Relaxed structures from a DFT study of Os on Mg's site in MgO (Fm-3m)

They can include metastable forms and reference structures, such as a clean host or a free molecule. Learned potentials proposed many of the starting structures, and made any amorphous part.

A periodic cell (Mg79O80Os, charge +2, net moment 2 μB), relaxed in HSE06:
160
Lattice="4.2019 8.4039 -8.4039 8.4039 8.4039 4.2019 8.4039 -8.4039 4.2019" pbc="T T T"
O 6.287 6.315 -6.318
Mg 6.339 8.404 -6.266
Mg 4.201 6.264 -6.243
O 8.404 2.091 -4.203
Mg 10.445 2.141 -4.202
O 2.1 4.202 -4.202
Mg 4.2 4.195 -4.192
O 6.297 4.205 -4.205
Mg 8.393 4.21 -4.203
O 10.521 4.191 -4.203
O 4.2 6.314 -4.202
Mg 6.306 6.3 -4.193
O 8.401 6.303 -4.208
Mg 10.502 6.313 -4.203
O 6.29 8.404 -4.208
Mg 8.41 8.404 -4.199
O 10.502 8.404 -4.206
O 8.401 10.506 -4.208
Mg 10.502 10.496 -4.203
O 10.521 12.618 -4.203
Mg 6.302 0.001 -2.101
O 8.409 0.001 -2.113
Mg 10.467 0.001 -2.064
O 12.605 0 -2.15
O 2.085 2.09 -2.085
Mg 4.21 2.104 -2.105
O 6.302 2.101 -2.101
Mg 8.394 2.104 -2.097
O 10.52 2.09 -2.116
O 14.691 2.09 -2.116
O 4.198 4.2 -2.096
Mg 6.302 4.202 -2.101
O 8.407 4.2 -2.106
Mg 10.5 4.21 -2.099
O 12.604 4.191 -2.118
Mg 14.708 4.21 -2.097
O 6.302 6.304 -2.101
Mg 8.404 6.3 -2.11
O 10.504 6.302 -2.104
Mg 12.604 6.313 -2.099
O 14.703 6.302 -2.1
Mg 6.302 8.404 -2.101
O 8.402 8.404 -2.111
Mg 10.508 8.404 -2.11
O 12.601 8.404 -2.098
Mg 14.697 8.404 -2.104
O 16.811 8.404 -2.089
Mg 8.404 10.508 -2.11
O 10.503 10.507 -2.104
Mg 12.604 10.496 -2.099
O 14.703 10.507 -2.1
Mg 10.5 12.599 -2.099
O 12.604 12.618 -2.118
Mg 14.708 12.599 -2.097
Mg 12.605 2.141 -2.041
Mg 8.404 8.404 -0.055
Mg 6.311 -2.103 0.001
O 8.409 -2.101 -0.002
Mg 10.499 -2.103 0.011
Os -0.001 0 0
O 2.051 0.001 0.001
Mg 4.256 0.001 0.001
O 6.312 0.001 -0.001
Mg 8.4 0.001 0.007
O 10.516 0.001 -0.004
Mg 2.16 2.141 0.001
O 4.201 2.091 0.001
Mg 6.311 2.104 0.001
O 8.409 2.102 -0.002
Mg 10.499 2.104 0.011
O 12.604 2.091 0
Mg 14.71 2.104 0.009
Mg 4.211 4.21 0.001
O 6.307 4.205 0.003
Mg 8.404 4.195 -0.01
O 10.504 4.203 0
Mg 12.604 4.21 0.01
O 14.701 4.2 -0.003
Mg 16.797 4.195 -0.001
Mg 6.298 6.3 -0.009
O 8.404 6.314 0.001
Mg 10.509 6.301 -0.01
O 12.599 6.303 0.002
Mg 14.698 6.3 0
O 16.807 6.314 -0.001
Mg 18.848 6.264 0
O 10.492 8.404 0.004
Mg 12.608 8.404 -0.007
O 14.696 8.404 0.001
Mg 16.752 8.404 -0.001
O 18.957 8.404 0
Mg 10.509 10.508 -0.01
O 12.599 10.506 0.002
Mg 14.698 10.508 0
Mg 12.604 0.001 0.055
Mg 8.404 6.264 2.042
O 4.201 -4.201 2.101
Mg 6.3 -4.194 2.097
O 8.405 -4.213 2.118
Mg 10.508 -4.194 2.099
Mg 4.212 -2.103 2.106
O 6.305 -2.102 2.1
Mg 8.405 -2.091 2.099
O 10.505 -2.102 2.104
Mg 12.605 -2.103 2.11
O 4.197 0.001 2.089
Mg 6.311 0.001 2.105
O 8.407 0.001 2.099
Mg 10.501 0.001 2.11
O 12.607 0.001 2.111
Mg 4.212 2.104 2.106
O 6.305 2.103 2.1
Mg 8.405 2.092 2.099
O 10.505 2.103 2.104
Mg 12.605 2.105 2.11
O 14.706 2.101 2.101
O 4.201 4.202 2.101
Mg 6.3 4.195 2.097
O 8.405 4.214 2.118
Mg 10.508 4.195 2.099
O 12.602 4.205 2.106
Mg 14.706 4.202 2.101
O 16.81 4.205 2.096
O 6.318 6.315 2.116
O 10.489 6.315 2.117
Mg 12.614 6.3 2.097
O 14.706 6.304 2.101
Mg 16.798 6.3 2.105
O 18.923 6.315 2.086
O 8.403 8.404 2.15
Mg 10.541 8.404 2.064
O 12.599 8.404 2.113
O 8.403 -6.426 4.202
O 10.487 -4.213 4.204
Mg 8.403 -4.132 4.202
O 8.403 -2.092 4.202
Mg 10.507 -2.091 4.203
O 12.607 -2.101 4.208
Mg 8.403 0.001 4.202
O 10.507 0.001 4.206
Mg 12.599 0.001 4.199
O 14.718 0.001 4.208
O 8.403 2.093 4.202
Mg 10.507 2.092 4.203
O 12.607 2.102 4.208
Mg 14.702 2.104 4.193
O 16.808 2.091 4.202
Mg 8.403 4.134 4.202
O 10.487 4.214 4.204
Mg 12.615 4.195 4.203
O 14.711 4.2 4.205
Mg 16.808 4.21 4.192
Mg 10.564 6.264 4.203
O 12.605 6.314 4.203
O 8.403 6.427 4.202
Mg 16.808 2.141 6.244
Mg 12.595 -2.103 6.298
Mg 14.669 0 6.266
Mg 12.595 2.104 6.298
O 14.722 2.09 6.318

A periodic cell (Mg79O80Os, charge +1, net moment 1 μB), relaxed in HSE06:
160
Lattice="4.2019 8.4039 -8.4039 8.4039 8.4039 4.2019 8.4039 -8.4039 4.2019" pbc="T T T"
Mg 4.233 6.335 -6.303
O 6.298 6.295 -6.302
Mg 6.308 8.408 -6.302
O 8.404 8.404 -6.301
O 8.403 2.101 -4.203
Mg 10.505 2.105 -4.203
O 12.605 2.099 -4.199
Mg 4.211 4.202 -4.176
O 6.297 4.202 -4.21
Mg 8.407 4.202 -4.199
O 10.505 4.202 -4.202
Mg 12.602 4.202 -4.197
O 4.193 6.296 -4.212
Mg 6.306 6.303 -4.199
O 8.403 6.303 -4.203
Mg 10.505 6.299 -4.203
O 12.605 6.304 -4.199
O 6.302 8.404 -4.202
Mg 8.403 8.399 -4.206
O 10.504 8.409 -4.195
O 8.411 10.512 -4.193
Mg 10.504 10.493 -4.229
O 12.597 10.512 -4.192
O 10.504 12.605 -4.236
O 12.597 14.699 -4.192
Mg 6.296 0.005 -2.102
O 8.41 -0.004 -2.102
Mg 10.504 0.034 -2.101
O 12.597 -0.004 -2.1
O 2.1 2.102 -2.097
Mg 4.201 2.099 -2.095
O 6.3 2.1 -2.105
Mg 8.402 2.105 -2.102
O 10.504 2.104 -2.101
Mg 12.606 2.105 -2.1
O 14.707 2.1 -2.098
O 4.198 4.202 -2.099
Mg 6.304 4.202 -2.099
O 8.401 4.202 -2.104
Mg 10.504 4.202 -2.101
O 12.607 4.202 -2.099
Mg 14.703 4.202 -2.103
O 6.3 6.303 -2.105
Mg 8.402 6.298 -2.102
O 10.504 6.299 -2.101
Mg 12.606 6.298 -2.1
O 14.707 6.303 -2.098
O 8.41 8.408 -2.102
Mg 10.504 8.37 -2.101
O 12.597 8.408 -2.1
Mg 14.711 8.399 -2.1
O 16.808 8.404 -2.099
Mg 8.371 10.473 -2.101
O 10.504 10.531 -2.101
Mg 12.637 10.473 -2.101
O 14.702 10.513 -2.1
Os 10.504 12.606 -2.101
O 12.579 12.606 -2.101
Mg 14.739 12.606 -2.1
O 10.504 -4.202 0.034
Mg 6.299 -2.101 0.003
O 8.411 -2.109 -0.01
Mg 10.504 -2.09 0.026
O 2.098 -0.004 0.004
Mg 4.201 -0.001 0
O 6.304 -0.004 -0.004
Mg 8.402 0.003 0.002
O 10.503 -0.005 -0.007
Mg 12.605 0.004 0.004
Mg 2.1 2.098 0.005
O 4.201 2.099 0
Mg 6.302 2.098 -0.005
O 8.403 2.099 -0.003
Mg 10.503 2.105 0.001
O 12.604 2.101 0.001
Mg 14.702 2.1 -0.003
Mg 4.201 4.202 0
O 6.302 4.202 -0.006
Mg 8.405 4.202 -0.005
O 10.503 4.202 0
Mg 12.6 4.202 -0.003
O 14.711 4.202 0.008
Mg 16.796 4.202 -0.026
Mg 6.302 6.305 -0.005
O 8.403 6.304 -0.003
Mg 10.503 6.299 0.001
O 12.604 6.303 0.001
Mg 14.702 6.303 -0.003
O 16.814 6.296 0.009
Mg 18.908 6.314 -0.027
Mg 8.402 8.4 0.002
O 10.503 8.409 -0.007
Mg 12.605 8.399 0.004
O 14.706 8.404 0
Mg 16.807 8.408 -0.004
O 18.908 8.399 0.007
Mg 10.504 10.493 0.026
O 12.597 10.512 -0.01
Mg 14.71 10.504 0.003
O 4.206 -4.202 2.1
Mg 6.301 -4.202 2.105
O 8.405 -4.202 2.104
Mg 10.503 -4.202 2.134
Mg 4.206 -2.099 2.101
O 6.305 -2.101 2.099
Mg 8.402 -2.1 2.107
O 10.503 -2.102 2.105
Mg 12.605 -2.099 2.107
Mg 6.303 -0.003 2.097
O 8.403 0 2.101
Mg 10.503 0.003 2.105
O 12.603 0 2.099
Mg 14.7 -0.005 2.1
Mg 4.2 2.099 2.095
O 6.302 2.102 2.097
Mg 8.404 2.099 2.095
O 10.501 2.101 2.102
Mg 12.6 2.099 2.101
O 14.709 2.109 2.1
O 4.203 4.202 2.099
Mg 6.303 4.202 2.067
O 8.4 4.202 2.098
Mg 10.504 4.202 2.097
O 12.6 4.202 2.102
Mg 14.672 4.202 2.1
O 16.833 4.202 2.101
O 6.302 6.302 2.097
Mg 8.404 6.304 2.095
O 10.501 6.303 2.102
Mg 12.6 6.304 2.101
O 14.709 6.295 2.1
Mg 16.775 6.335 2.101
O 18.908 6.277 2.101
O 8.403 8.404 2.101
Mg 10.503 8.401 2.105
O 12.603 8.404 2.099
Mg 8.404 -8.4 4.199
O 10.504 -4.202 4.207
Mg 10.504 -2.098 4.207
O 12.605 -2.1 4.202
Mg 8.404 -0.004 4.199
O 10.502 0.003 4.206
Mg 12.605 0.001 4.202
O 14.708 0.003 4.198
Mg 10.507 2.1 4.199
O 12.605 2.102 4.202
Mg 14.703 2.1 4.205
O 16.815 2.108 4.192
Mg 8.413 4.202 4.176
O 10.498 4.202 4.21
Mg 12.605 4.202 4.202
O 14.712 4.202 4.194
Mg 16.796 4.202 4.228
Mg 10.507 6.303 4.199
O 12.605 6.301 4.202
Mg 12.604 -2.099 6.297
Mg 14.706 0.003 6.298
Mg 12.61 2.099 6.303
O 14.709 2.101 6.301
Mg 16.805 2.099 6.309

A periodic cell (Mg79O80Os), relaxed in HSE06:
160
Lattice="4.2019 8.4039 -8.4039 8.4039 8.4039 4.2019 8.4039 -8.4039 4.2019" pbc="T T T"
Mg 4.201 6.306 -6.305
O 6.298 6.307 -6.307
Mg 6.299 8.404 -6.306
O 8.399 2.104 -4.202
Mg 10.507 2.099 -4.202
O 2.1 4.202 -4.202
Mg 4.2 4.202 -4.201
O 6.301 4.204 -4.203
Mg 8.403 4.202 -4.203
O 10.502 4.207 -4.202
O 4.201 6.301 -4.197
Mg 6.3 6.304 -4.202
O 8.401 6.304 -4.204
Mg 10.501 6.305 -4.203
O 6.303 8.404 -4.198
Mg 8.402 8.404 -4.203
O 10.504 8.404 -4.202
O 8.401 10.505 -4.204
Mg 10.501 10.503 -4.203
O 10.502 12.602 -4.202
Mg 6.302 0.001 -2.101
O 8.399 0 -2.1
Mg 10.507 0 -2.104
O 2.096 2.098 -2.097
Mg 4.201 2.101 -2.099
O 6.302 2.102 -2.101
Mg 8.404 2.101 -2.103
O 10.508 2.098 -2.105
Mg 12.605 2.099 -2.103
O 14.702 2.098 -2.105
O 4.2 4.201 -2.1
Mg 6.302 4.202 -2.101
O 8.404 4.201 -2.102
Mg 10.505 4.203 -2.102
O 12.605 4.207 -2.099
Mg 14.705 4.203 -2.102
O 6.302 6.303 -2.101
Mg 8.403 6.3 -2.104
O 10.504 6.304 -2.102
Mg 12.604 6.305 -2.098
O 14.705 6.304 -2.1
Mg 16.807 6.304 -2.099
Mg 6.302 8.404 -2.101
O 8.404 8.404 -2.105
Mg 10.506 8.404 -2.103
O 12.605 8.404 -2.101
Mg 14.704 8.404 -2.103
Mg 8.403 10.508 -2.104
O 10.504 10.505 -2.102
Mg 12.604 10.503 -2.098
O 14.705 10.505 -2.1
Mg 16.807 10.505 -2.099
Mg 10.505 12.606 -2.102
O 12.605 12.602 -2.099
Mg 14.705 12.606 -2.102
O 12.605 0 -2.036
Mg 6.305 -2.103 0
O 8.405 -2.1 -0.002
Mg 10.506 -2.1 0
Os -0.001 0 0
O 2.166 0.001 0
Mg 4.223 0.001 0.001
O 6.306 0.001 0.001
Mg 8.405 0.001 -0.001
O 10.502 0.001 0.004
Mg 12.604 0 0.022
Mg 2.098 2.099 0
O 4.206 2.104 0.001
Mg 6.305 2.104 0
O 8.405 2.101 -0.002
Mg 10.506 2.101 0
O 12.605 2.104 0.005
Mg 14.704 2.101 0
Mg 4.202 4.202 0.001
O 6.304 4.204 0.001
Mg 8.404 4.202 -0.001
O 10.504 4.202 0
Mg 12.604 4.202 0.001
O 14.705 4.201 -0.001
Mg 16.806 4.202 -0.001
Mg 6.304 6.304 0
O 8.404 6.301 -0.004
Mg 10.503 6.304 0
O 12.603 6.304 0.002
Mg 14.703 6.3 0
O 16.803 6.301 0
Mg 18.911 6.306 0
Mg 8.404 8.404 -0.022
O 10.506 8.404 -0.004
Mg 12.604 8.404 0.002
O 14.702 8.404 0
Mg 16.785 8.404 -0.001
O 18.843 8.404 0
Mg 10.503 10.505 0
O 12.603 10.505 0.002
Mg 14.703 10.508 0
O 8.403 8.404 2.036
O 4.201 -4.201 2.101
Mg 6.304 -4.201 2.102
O 8.404 -4.197 2.099
Mg 10.503 -4.201 2.102
Mg 4.201 -2.1 2.1
O 6.303 -2.1 2.101
Mg 8.404 -2.098 2.098
O 10.505 -2.1 2.102
Mg 12.605 -2.103 2.104
O 4.205 0.001 2.103
Mg 6.304 0.001 2.103
O 8.403 0 2.101
Mg 10.503 0.001 2.103
O 12.605 0.001 2.105
Mg 4.202 2.101 2.1
O 6.303 2.101 2.101
Mg 8.404 2.1 2.098
O 10.505 2.101 2.102
Mg 12.605 2.104 2.104
O 14.706 2.102 2.101
O 4.201 4.202 2.101
Mg 6.304 4.202 2.102
O 8.404 4.198 2.099
Mg 10.503 4.202 2.103
O 12.604 4.204 2.102
Mg 14.706 4.202 2.101
O 16.808 4.204 2.1
O 6.307 6.307 2.105
Mg 8.403 6.306 2.104
O 10.5 6.307 2.105
Mg 12.605 6.304 2.103
O 14.706 6.303 2.101
Mg 16.807 6.304 2.099
O 18.912 6.307 2.097
Mg 10.501 8.404 2.104
O 12.609 8.404 2.1
O 8.403 -6.237 4.202
Mg 8.403 -4.179 4.202
O 10.506 -4.197 4.203
O 8.403 -2.096 4.202
Mg 10.507 -2.098 4.203
O 12.607 -2.1 4.204
Mg 8.403 0.001 4.202
O 10.504 0 4.202
Mg 12.607 0.001 4.203
O 14.705 0.001 4.198
O 8.403 2.097 4.202
Mg 10.507 2.1 4.203
O 12.607 2.101 4.204
Mg 14.708 2.101 4.202
O 16.808 2.104 4.198
Mg 8.403 4.18 4.202
O 10.506 4.198 4.203
Mg 12.606 4.202 4.203
O 14.707 4.201 4.203
Mg 16.808 4.202 4.201
O 8.403 6.238 4.202
Mg 10.502 6.306 4.202
O 12.61 6.301 4.203
O 12.601 0 6.301
Mg 14.709 0.001 6.306
O 14.711 2.098 6.307
Mg 16.807 2.099 6.306

A periodic cell (Mg79O80Os, charge +2, net moment 2 μB), relaxed in DD-r2SCAN (33.3% exact exchange):
160
Lattice="4.1658 8.3316 -8.3316 8.3316 8.3316 4.1658 8.3316 -8.3316 4.1658" pbc="T T T"
O 6.233 6.261 -6.264
Mg 4.165 6.208 -6.188
Mg 6.287 8.332 -6.21
O 8.331 2.073 -4.166
Mg 10.354 2.124 -4.166
O 2.082 4.166 -4.165
Mg 4.164 4.158 -4.155
O 6.243 4.168 -4.169
Mg 8.321 4.173 -4.166
O 10.43 4.155 -4.167
Mg 6.252 6.246 -4.156
O 8.329 6.248 -4.171
O 4.164 6.258 -4.165
Mg 10.412 6.257 -4.167
O 6.237 8.332 -4.171
Mg 8.338 8.332 -4.162
O 10.412 8.332 -4.169
O 8.329 10.415 -4.171
Mg 10.412 10.406 -4.167
O 10.43 12.508 -4.167
Mg 6.248 0 -2.083
O 8.336 0 -2.093
O 12.497 0 -2.127
O 2.067 2.071 -2.067
Mg 4.175 2.086 -2.087
O 6.248 2.082 -2.082
Mg 8.321 2.086 -2.078
O 10.429 2.071 -2.098
O 14.564 2.071 -2.098
O 4.162 4.163 -2.077
Mg 6.248 4.166 -2.083
O 8.334 4.163 -2.088
Mg 10.409 4.173 -2.08
O 12.495 4.155 -2.098
Mg 14.582 4.173 -2.078
O 6.248 6.249 -2.083
Mg 8.331 6.246 -2.091
O 10.413 6.247 -2.085
O 14.577 6.247 -2.082
Mg 12.496 6.257 -2.081
Mg 6.248 8.332 -2.083
O 8.33 8.332 -2.092
Mg 10.417 8.332 -2.091
O 12.493 8.332 -2.08
Mg 14.571 8.332 -2.086
O 16.666 8.332 -2.072
Mg 8.331 10.417 -2.091
O 10.413 10.416 -2.085
Mg 12.496 10.406 -2.081
O 14.577 10.416 -2.082
Mg 10.409 12.49 -2.08
O 12.495 12.508 -2.098
Mg 14.582 12.49 -2.078
Mg 10.375 0 -2.044
Mg 12.496 2.124 -2.022
Mg 8.332 8.332 -0.051
Mg 6.256 -2.085 0.001
O 8.337 -2.083 -0.002
Mg 10.409 -2.085 0.011
Os -0.001 0 0
O 2.038 0 0.001
Mg 4.217 0 0.002
O 6.257 0 -0.001
Mg 8.327 0 0.008
O 10.425 0 -0.003
Mg 2.142 2.124 0.001
O 4.165 2.073 0.001
Mg 6.256 2.085 0.001
O 8.337 2.083 -0.002
Mg 10.409 2.085 0.011
O 12.496 2.074 0.001
Mg 14.584 2.086 0.01
Mg 4.175 4.173 0.001
O 6.253 4.168 0.004
Mg 8.332 4.158 -0.01
O 10.414 4.166 0
Mg 12.496 4.174 0.01
O 14.575 4.163 -0.003
Mg 16.653 4.158 0
Mg 6.244 6.246 -0.009
Mg 10.419 6.246 -0.01
O 12.491 6.248 0.002
Mg 14.571 6.246 0
Mg 18.685 6.208 0
O 8.332 6.258 0
O 16.662 6.258 -0.001
O 10.403 8.332 0.004
Mg 12.5 8.332 -0.007
O 14.57 8.332 0.002
Mg 16.611 8.332 -0.001
O 18.79 8.332 0
Mg 10.419 10.417 -0.01
O 12.491 10.415 0.002
Mg 14.571 10.417 0
Mg 12.496 0 0.052
Mg 8.331 6.208 2.023
Mg 10.453 8.332 2.044
O 4.165 -4.166 2.083
Mg 6.246 -4.158 2.079
O 8.333 -4.177 2.099
Mg 10.418 -4.158 2.081
Mg 4.176 -2.085 2.089
O 6.251 -2.085 2.083
Mg 8.332 -2.074 2.081
O 10.415 -2.085 2.086
Mg 12.496 -2.085 2.092
O 4.162 0 2.072
Mg 6.257 0 2.087
O 8.335 0 2.081
Mg 10.41 0 2.092
O 12.498 0 2.093
Mg 4.176 2.085 2.089
O 6.251 2.085 2.083
Mg 8.332 2.074 2.081
O 10.415 2.085 2.086
Mg 12.496 2.085 2.092
O 14.58 2.083 2.083
O 4.165 4.166 2.083
Mg 6.246 4.158 2.079
O 8.333 4.177 2.099
Mg 10.418 4.158 2.081
O 12.494 4.168 2.088
Mg 14.58 4.166 2.083
O 16.666 4.168 2.078
Mg 12.506 6.246 2.079
O 14.58 6.249 2.083
Mg 16.653 6.246 2.088
O 6.264 6.261 2.099
O 10.398 6.261 2.099
O 18.761 6.261 2.068
O 8.331 8.332 2.128
O 12.492 8.332 2.094
O 8.331 -6.365 4.166
O 10.398 -4.177 4.168
Mg 8.331 -4.102 4.166
O 8.331 -2.075 4.166
Mg 10.416 -2.074 4.167
O 12.499 -2.083 4.172
Mg 8.331 0 4.166
O 10.416 0 4.17
Mg 12.49 0 4.163
O 14.591 0 4.171
O 8.331 2.075 4.166
Mg 10.416 2.074 4.167
O 12.499 2.083 4.172
Mg 14.575 2.086 4.157
O 16.664 2.074 4.166
Mg 8.331 4.102 4.166
O 10.398 4.177 4.168
Mg 12.507 4.158 4.167
O 14.585 4.163 4.169
Mg 16.663 4.173 4.156
Mg 10.474 6.208 4.167
O 12.497 6.258 4.167
O 8.331 6.365 4.166
Mg 12.486 -2.085 6.244
Mg 14.541 0 6.21
Mg 12.486 2.085 6.244
Mg 16.663 2.124 6.189
O 14.595 2.071 6.264

A periodic cell (Mg79O80Os, charge +1, net moment 1 μB), relaxed in DD-r2SCAN (33.3% exact exchange):
160
Lattice="4.1658 8.3316 -8.3316 8.3316 8.3316 4.1658 8.3316 -8.3316 4.1658" pbc="T T T"
O 6.245 6.242 -6.247
Mg 4.198 6.282 -6.248
Mg 6.253 8.337 -6.247
O 8.332 8.332 -6.246
O 8.331 2.083 -4.166
Mg 10.414 2.087 -4.166
O 12.496 2.082 -4.162
O 6.243 4.166 -4.172
Mg 8.335 4.166 -4.162
O 10.414 4.166 -4.165
Mg 12.494 4.166 -4.159
O 4.157 6.241 -4.174
Mg 6.252 6.25 -4.161
O 8.331 6.249 -4.166
Mg 10.414 6.245 -4.166
O 12.496 6.25 -4.162
O 6.247 8.332 -4.165
Mg 8.33 8.327 -4.168
O 10.414 8.336 -4.159
O 8.338 10.422 -4.155
Mg 10.413 10.401 -4.193
O 12.488 10.422 -4.155
O 10.413 12.498 -4.202
O 12.488 14.573 -4.155
Mg 4.178 4.166 -4.136
Mg 6.242 0.005 -2.082
O 8.337 -0.003 -2.083
Mg 10.413 0.031 -2.082
O 12.49 -0.003 -2.081
O 2.081 2.083 -2.077
Mg 4.165 2.081 -2.076
O 6.246 2.083 -2.085
Mg 8.329 2.088 -2.083
O 10.413 2.086 -2.082
Mg 12.497 2.088 -2.081
O 14.581 2.083 -2.078
O 4.163 4.166 -2.079
Mg 6.25 4.166 -2.079
O 8.329 4.166 -2.084
Mg 10.413 4.166 -2.082
O 12.498 4.166 -2.08
Mg 14.576 4.166 -2.085
O 6.246 6.249 -2.085
Mg 8.329 6.244 -2.083
O 10.413 6.246 -2.082
Mg 12.497 6.244 -2.081
O 14.581 6.249 -2.078
O 8.337 8.335 -2.083
Mg 10.413 8.3 -2.082
O 12.49 8.335 -2.081
Mg 14.585 8.327 -2.081
O 16.663 8.332 -2.08
Mg 8.297 10.381 -2.082
O 10.413 10.434 -2.082
Mg 12.529 10.381 -2.082
O 14.576 10.421 -2.081
Os 10.413 12.497 -2.082
O 12.476 12.498 -2.082
Mg 14.61 12.498 -2.081
O 10.413 -4.166 0.039
Mg 6.244 -2.082 0.004
O 8.339 -2.091 -0.009
Mg 10.413 -2.069 0.029
O 2.079 -0.003 0.005
Mg 4.165 -0.001 0.001
O 6.25 -0.003 -0.003
Mg 8.329 0.005 0.004
O 10.413 -0.004 -0.005
Mg 12.496 0.005 0.005
Mg 2.081 2.08 0.006
O 4.165 2.082 0.001
Mg 6.248 2.081 -0.003
O 8.33 2.082 -0.001
Mg 10.413 2.087 0.002
O 12.496 2.083 0.002
Mg 14.574 2.082 -0.002
Mg 4.165 4.166 0.001
O 6.248 4.166 -0.004
Mg 8.333 4.166 -0.004
O 10.413 4.166 0.001
Mg 12.492 4.166 -0.001
O 14.583 4.166 0.008
Mg 16.649 4.166 -0.027
Mg 10.412 6.245 0.002
O 12.496 6.249 0.002
Mg 14.574 6.249 -0.003
O 16.67 6.241 0.01
Mg 6.248 6.251 -0.004
O 8.33 6.25 -0.001
Mg 18.745 6.262 -0.027
Mg 8.329 8.327 0.004
O 10.413 8.336 -0.005
Mg 12.496 8.327 0.005
O 14.579 8.332 0.001
Mg 16.662 8.336 -0.003
O 18.745 8.327 0.007
Mg 10.413 10.401 0.029
O 12.488 10.422 -0.009
Mg 14.584 10.414 0.005
O 4.169 -4.166 2.083
Mg 6.246 -4.166 2.088
O 8.332 -4.166 2.088
Mg 10.412 -4.166 2.116
Mg 4.169 -2.081 2.084
O 6.25 -2.083 2.082
Mg 8.329 -2.081 2.091
O 10.413 -2.083 2.088
Mg 12.497 -2.081 2.09
Mg 6.248 -0.003 2.079
O 8.33 0 2.084
Mg 10.413 0.003 2.089
O 12.495 0 2.082
Mg 14.573 -0.005 2.083
Mg 4.164 2.081 2.078
O 6.248 2.083 2.08
Mg 8.332 2.082 2.077
O 10.41 2.083 2.085
Mg 12.491 2.082 2.084
O 14.582 2.09 2.083
O 4.167 4.166 2.081
Mg 6.248 4.166 2.052
O 8.329 4.166 2.08
Mg 10.414 4.166 2.079
O 12.492 4.166 2.085
Mg 14.548 4.166 2.083
O 16.682 4.166 2.083
O 6.248 6.249 2.08
O 10.41 6.249 2.085
O 14.582 6.242 2.083
O 18.745 6.229 2.084
Mg 8.332 6.25 2.077
Mg 12.491 6.25 2.084
Mg 16.629 6.282 2.084
O 8.33 8.332 2.084
Mg 10.413 8.329 2.089
O 12.495 8.332 2.082
Mg 8.343 4.166 4.139
Mg 8.331 -8.327 4.164
O 10.413 -4.166 4.172
Mg 10.413 -2.08 4.171
O 12.496 -2.081 4.167
Mg 8.331 -0.004 4.164
O 10.411 0.003 4.17
Mg 12.496 0.001 4.167
O 14.581 0.003 4.163
Mg 10.417 2.082 4.164
O 12.496 2.084 4.167
Mg 14.575 2.082 4.17
O 16.67 2.091 4.157
O 10.408 4.166 4.174
Mg 12.496 4.166 4.167
O 14.584 4.166 4.16
Mg 16.649 4.166 4.195
Mg 10.417 6.25 4.164
O 12.496 6.247 4.167
Mg 12.496 -2.081 6.244
Mg 14.58 0.003 6.245
Mg 12.501 2.082 6.25
O 14.582 2.083 6.248
Mg 16.66 2.082 6.256
